Relaxed surfaces of WTa6N7 (P-6)

Miller indices refer to the conventional cell with roughly a = 7.8 Å, c = 2.9 Å. A slab's termination, or an adsorbate's site, needn't be the most stable one. Unless it was free, the lattice is the bulk crystal's, which may come from another functional.

A (10-10) slab (14 N, 12 Ta and 2 W atoms), relaxed in r2SCAN with the first 11 atoms held:
28
Lattice="2.8728 0 0 0 7.7492 0 0 0 27.6986" pbc="T T F"
N 1.436 6.645 11.601
Ta 0 3.32 12.25
N 1.436 1.66 12.563
Ta 0 6.082 13.205
N 1.436 4.422 13.538
Ta 0 1.115 14.161
N 1.436 7.194 14.476
W 0 3.875 15.117
N 1.436 2.233 15.432
Ta 0 6.635 16.07
N 1.436 4.968 16.381
Ta 0 5.014 7.536
N 1.436 3.545 7.85
W 0 7.644 8.558
N 1.436 6.074 8.781
Ta 0 2.777 9.252
N 1.436 1.126 9.655
Ta 0 5.513 10.348
N 1.436 3.836 10.651
Ta 0 0.565 11.262
Ta 0 1.672 17.03
N 1.436 0.004 17.323
Ta 0 4.464 18.033
N 1.436 2.788 18.309
Ta 0 7.14 18.966
N 1.436 5.587 19.104
Ta 0 2.056 19.845
N 1.436 0.602 20.031

A (12-30) slab (35 N, 30 Ta and 5 W atoms), relaxed in r2SCAN with the first 28 atoms held:
70
Lattice="2.8728 0 0 0 20.5026 0 0 0 25.9187" pbc="T T F"
Ta 0 13.185 10.844
Ta 0 16.107 10.842
Ta 0 1.457 10.858
Ta 0 4.402 10.854
W 0 7.322 10.851
Ta 0 10.242 10.851
Ta 0 19.043 10.859
N 1.436 4.396 12.544
N 1.436 7.322 12.523
N 1.436 10.251 12.539
N 1.436 13.178 12.544
N 1.436 16.109 12.542
N 1.436 1.448 12.553
N 1.436 19.055 12.552
W 0 0 13.388
Ta 0 2.92 13.388
Ta 0 5.862 13.38
Ta 0 8.785 13.379
Ta 0 11.72 13.396
Ta 0 14.638 13.394
Ta 0 17.583 13.391
N 1.436 -0.001 15.06
N 1.436 2.929 15.076
N 1.436 5.855 15.081
N 1.436 8.787 15.079
N 1.436 11.733 15.088
N 1.436 14.628 15.089
N 1.436 17.576 15.08
N 1.436 1.461 7.658
N 1.436 4.409 7.662
N 1.436 7.334 7.665
N 1.436 10.267 7.661
N 1.436 13.24 7.672
N 1.436 16.038 7.671
N 1.436 19.011 7.656
Ta 0 0.007 8.265
Ta 0 2.93 8.269
Ta 0 5.856 8.274
Ta 0 8.782 8.274
Ta 0 11.712 8.276
W 0 14.646 8.321
Ta 0 17.583 8.271
N 1.436 2.927 10.023
N 1.436 5.884 10.024
N 1.436 8.766 10.022
N 1.436 11.717 10.014
N 1.436 14.644 10.029
N 1.436 17.575 10.013
N 1.436 20.499 10.022
Ta 0 1.467 15.932
Ta 0 4.391 15.932
Ta 0 7.322 15.925
Ta 0 10.253 15.938
W 0 13.179 15.921
Ta 0 16.104 15.934
Ta 0 19.042 15.926
N 1.436 1.483 17.589
N 1.436 4.388 17.59
N 1.436 7.326 17.584
N 1.436 10.242 17.592
N 1.436 13.179 17.57
N 1.436 16.102 17.581
N 1.436 19.038 17.576
W 0 5.86 18.366
Ta 0 11.725 18.434
Ta 0 14.638 18.435
Ta 0 2.95 18.469
Ta 0 8.756 18.466
Ta 0 17.581 18.46
Ta 0 20.498 18.451

A (11-20) slab (21 N, 18 Ta and 3 W atoms), relaxed in r2SCAN with the first 16 atoms held:
42
Lattice="2.8728 0 0 0 13.4221 0 0 0 26.5494" pbc="T T F"
N 1.436 7.026 11.325
Ta 0 11.51 11.35
N 1.436 4.157 11.898
Ta 0 8.625 11.888
Ta 0 5.755 12.442
N 1.436 1.264 12.464
Ta 0 2.867 13.006
N 1.436 11.843 13.01
W 0 0 13.558
N 1.436 8.948 13.558
N 1.436 6.07 14.113
Ta 0 10.555 14.112
N 1.436 3.195 14.662
Ta 0 7.664 14.672
N 1.436 0.315 15.199
Ta 0 4.799 15.225
N 1.436 0.293 7.678
Ta 0 1.715 8.057
N 1.436 10.836 8.208
Ta 0 12.349 8.55
N 1.436 7.967 8.767
Ta 0 9.531 9.099
N 1.436 5.233 9.286
N 1.436 2.266 9.665
W 0 6.717 9.687
Ta 0 3.907 10.186
N 1.436 12.767 10.261
Ta 0 0.964 10.791
N 1.436 9.896 10.801
Ta 0 1.927 15.774
N 1.436 10.852 15.767
Ta 0 12.478 16.306
N 1.436 7.988 16.356
N 1.436 5.085 16.843
Ta 0 9.566 16.983
W 0 6.637 17.319
N 1.436 2.27 17.396
N 1.436 12.847 17.928
Ta 0 3.872 17.996
Ta 0 1.006 18.527
N 1.436 10.158 18.487
Ta 0 11.564 18.968

A (21-30) slab (35 N, 30 Ta and 5 W atoms), relaxed in r2SCAN with the first 26 atoms held:
70
Lattice="2.8728 0 0 0 20.5026 0 0 0 27.483" pbc="T T F"
N 1.436 16.526 11.451
Ta 0 18.208 11.701
N 1.436 8.787 11.816
Ta 0 10.47 12.057
N 1.436 1.035 12.194
Ta 0 2.712 12.423
N 1.436 13.8 12.523
Ta 0 15.476 12.775
N 1.436 6.065 12.906
Ta 0 7.737 13.153
N 1.436 18.848 13.268
W 0 0 13.507
N 1.436 11.091 13.628
Ta 0 12.763 13.861
N 1.436 3.346 13.987
Ta 0 5.028 14.237
N 1.436 16.109 14.353
Ta 0 17.792 14.594
N 1.436 8.357 14.731
Ta 0 10.034 14.96
N 1.436 0.62 15.06
Ta 0 2.296 15.311
N 1.436 13.388 15.442
Ta 0 15.059 15.69
N 1.436 5.668 15.804
W 0 7.322 16.044
N 1.436 19.736 7.658
Ta 0 0.694 7.777
N 1.436 12.009 8.04
Ta 0 13.464 8.173
N 1.436 4.305 8.356
W 0 5.722 8.605
N 1.436 17.021 8.713
Ta 0 18.572 8.78
N 1.436 9.311 9.075
Ta 0 10.837 9.148
N 1.436 1.464 9.276
Ta 0 3.13 9.477
N 1.436 14.243 9.665
Ta 0 15.938 9.832
N 1.436 6.504 10.036
Ta 0 8.192 10.169
N 1.436 19.249 10.396
Ta 0 0.414 10.618
N 1.436 11.543 10.757
W 0 13.193 10.98
N 1.436 3.743 11.108
Ta 0 5.44 11.342
N 1.436 18.399 16.158
Ta 0 20.083 16.414
N 1.436 10.63 16.516
Ta 0 12.326 16.743
N 1.436 2.918 16.868
Ta 0 4.608 17.1
N 1.436 15.68 17.252
N 1.436 7.936 17.62
Ta 0 17.325 17.568
Ta 0 9.629 17.925
N 1.436 0.23 17.998
Ta 0 1.914 18.281
N 1.436 12.955 18.27
W 0 14.544 18.47
N 1.436 5.249 18.613
Ta 0 6.85 18.937
N 1.436 18.127 18.953
Ta 0 19.562 19.218
N 1.436 10.437 19.303
Ta 0 11.927 19.551
N 1.436 2.714 19.666
Ta 0 4.194 19.897

A (24-61) slab (63 N, 54 Ta and 9 W atoms), relaxed in r2SCAN with the first 42 atoms held:
126
Lattice="9.6469 0 0 -3.7316 13.3482 0 0 0 24.4" pbc="T T F"
N 5.679 0.127 10.948
N 7.905 2.035 10.95
N 0.478 3.942 10.946
N 2.697 5.854 10.931
N 4.923 7.753 10.95
N -2.484 9.669 10.958
N -0.286 11.555 10.957
Ta 0.443 1.726 11.149
Ta 2.667 3.642 11.133
Ta 4.886 5.544 11.135
Ta 7.121 7.457 11.142
W -0.31 9.359 11.142
Ta 1.908 11.259 11.145
Ta 4.144 13.175 11.148
N 1.734 0.201 12.117
N 3.968 2.122 12.109
N 6.194 4.03 12.11
N -1.233 5.937 12.106
N 0.986 7.849 12.091
N 3.212 9.747 12.11
N 5.452 11.664 12.118
Ta 6.164 1.822 12.308
Ta 8.379 3.721 12.309
Ta 0.956 5.637 12.294
Ta 3.175 7.539 12.295
Ta 5.41 9.452 12.302
W -2.021 11.353 12.302
Ta 0.197 13.253 12.305
N 7.473 0.311 13.278
N 0.023 2.196 13.277
N 2.257 4.117 13.269
N 4.483 6.025 13.27
N 6.703 7.932 13.266
N -0.725 9.844 13.251
N 1.501 11.742 13.27
W 0 0 13.462
Ta 2.217 1.9 13.465
Ta 4.453 3.816 13.468
Ta 6.668 5.715 13.469
Ta -0.755 7.632 13.454
Ta 1.464 9.534 13.455
Ta 3.699 11.447 13.462
Ta 2.623 1.49 7.734
N 0.492 1.703 7.658
N 2.714 3.656 7.66
Ta 7.029 5.261 7.738
N 4.874 5.506 7.66
Ta -0.362 7.18 7.742
N 7.149 7.411 7.663
Ta 1.849 9.07 7.745
N -0.276 9.311 7.677
Ta 4.074 10.985 7.736
N 1.939 11.209 7.669
Ta -3.345 12.904 7.732
N 4.175 13.128 7.661
W 4.801 3.405 7.817
Ta 8.3 1.574 8.734
N 6.085 1.904 8.684
Ta 0.878 3.482 8.739
N 8.317 3.808 8.667
N 0.918 5.734 8.684
Ta 5.318 7.287 8.744
N 3.086 7.59 8.688
Ta -2.102 9.19 8.745
N 5.336 9.519 8.678
Ta 0.128 11.1 8.747
N -2.081 11.424 8.674
Ta 2.347 13.014 8.738
N 0.135 13.335 8.666
W 3.094 5.391 8.779
N 9.616 0.04 9.805
N 2.183 1.949 9.797
N 4.415 3.85 9.831
N 6.634 5.767 9.799
N -0.775 7.677 9.813
N 1.422 9.558 9.817
N 3.66 11.48 9.81
Ta 4.39 1.634 10.008
Ta 6.609 3.537 10.009
Ta -0.807 5.453 10.006
W 1.403 7.358 10.017
Ta 3.627 9.254 10.014
Ta 5.861 11.169 10.011
Ta -1.568 13.072 10.007
N 3.51 0.411 14.436
N 5.747 2.304 14.428
N 7.968 4.206 14.428
N 0.521 6.125 14.43
N 2.748 8.043 14.42
N 4.981 9.948 14.425
N -2.456 11.857 14.413
Ta 5.717 0.097 14.608
W 7.937 1.999 14.593
Ta 0.514 3.903 14.615
Ta 2.722 5.815 14.598
Ta 4.953 7.725 14.601
Ta -2.476 9.619 14.603
Ta -0.249 11.536 14.597
N 9.235 0.483 15.574
N 1.812 2.385 15.587
N 4.015 4.288 15.562
N 6.264 6.216 15.56
N -1.179 8.1 15.588
N 1.046 10.024 15.591
N 3.287 11.933 15.579
Ta 1.776 0.169 15.829
W 6.197 4.024 15.76
Ta 1.026 7.806 15.829
Ta 3.246 9.704 15.84
Ta 5.484 11.609 15.845
Ta 4.036 2.092 15.864
Ta -1.209 5.858 15.872
N 7.543 2.457 16.558
N 2.37 6.27 16.639
N 4.557 8.138 16.638
N 6.772 10.053 16.646
N -0.632 11.983 16.642
N 5.35 0.55 16.652
N 0.136 4.344 16.663
Ta 7.428 0.378 16.837
Ta -0.038 2.27 16.829
W 4.445 6.057 16.755
Ta -0.811 9.919 16.83
Ta 1.45 11.824 16.844
Ta 2.252 4.212 16.854
Ta 6.612 7.935 16.859

A (41-50) slab (49 N, 42 Ta and 7 W atoms), relaxed in r2SCAN with the first 42 atoms held:
98
Lattice="2.8728 0 0 0 35.5115 0 0 0 26.6493" pbc="T T F"
N 1.436 21.128 11.843
N 1.436 0.836 11.877
Ta 0 2.529 11.864
N 1.436 5.917 11.863
Ta 0 7.607 11.869
N 1.436 10.995 11.86
Ta 0 12.683 11.851
N 1.436 16.065 11.86
Ta 0 17.765 11.858
Ta 0 22.823 11.853
N 1.436 26.23 11.859
W 0 27.902 11.86
N 1.436 31.282 11.857
Ta 0 32.983 11.864
W 0 0 13.324
N 1.436 3.38 13.322
Ta 0 5.081 13.329
N 1.436 8.446 13.341
Ta 0 10.138 13.329
N 1.436 13.527 13.327
Ta 0 15.216 13.333
N 1.436 18.604 13.324
Ta 0 20.292 13.315
N 1.436 23.674 13.324
Ta 0 25.375 13.322
N 1.436 28.737 13.308
Ta 0 30.432 13.317
N 1.436 33.84 13.324
N 1.436 0.835 14.772
Ta 0 2.53 14.782
N 1.436 5.938 14.788
W 0 7.61 14.789
N 1.436 10.99 14.786
Ta 0 12.69 14.793
N 1.436 16.056 14.806
Ta 0 17.748 14.793
N 1.436 21.136 14.792
Ta 0 22.826 14.798
N 1.436 26.214 14.789
Ta 0 27.902 14.78
N 1.436 31.284 14.789
Ta 0 32.984 14.787
Ta 0 30.241 7.569
N 1.436 33.989 7.617
Ta 0 35.492 7.6
N 1.436 28.774 7.679
Ta 0 2.478 8.924
N 1.436 31.278 8.908
Ta 0 32.998 8.866
N 1.436 0.834 9.02
Ta 0 27.784 8.958
N 1.436 6.096 9.067
Ta 0 7.589 9.057
N 1.436 26.263 9.114
Ta 0 5.096 10.331
N 1.436 3.38 10.382
Ta 0 10.114 10.386
Ta 0 25.3 10.391
N 1.436 28.715 10.441
Ta 0 30.429 10.396
N 1.436 33.797 10.413
Ta 0 35.497 10.428
N 1.436 8.464 10.472
Ta 0 15.099 10.488
N 1.436 18.73 10.542
W 0 20.163 10.549
N 1.436 13.643 10.558
N 1.436 23.771 10.576
N 1.436 13.66 16.103
W 0 15.094 16.093
N 1.436 18.682 16.076
N 1.436 3.385 16.236
Ta 0 5.099 16.232
N 1.436 8.421 16.193
Ta 0 10.069 16.216
N 1.436 28.745 16.224
Ta 0 30.439 16.239
N 1.436 33.817 16.243
Ta 0 0.009 16.257
Ta 0 20.199 16.256
N 1.436 23.681 16.258
Ta 0 25.383 16.336
N 1.436 21.242 17.545
W 0 22.676 17.545
N 1.436 5.98 17.644
N 1.436 26.327 17.588
N 1.436 0.887 17.728
Ta 0 7.652 17.7
Ta 0 27.85 17.727
N 1.436 31.289 17.695
Ta 0 2.593 17.774
Ta 0 32.965 17.785
N 1.436 3.603 19.028
Ta 0 5.094 19.047
N 1.436 28.896 19.003
W 0 30.332 19.008
N 1.436 33.955 19.043
Ta 0 35.414 19.103
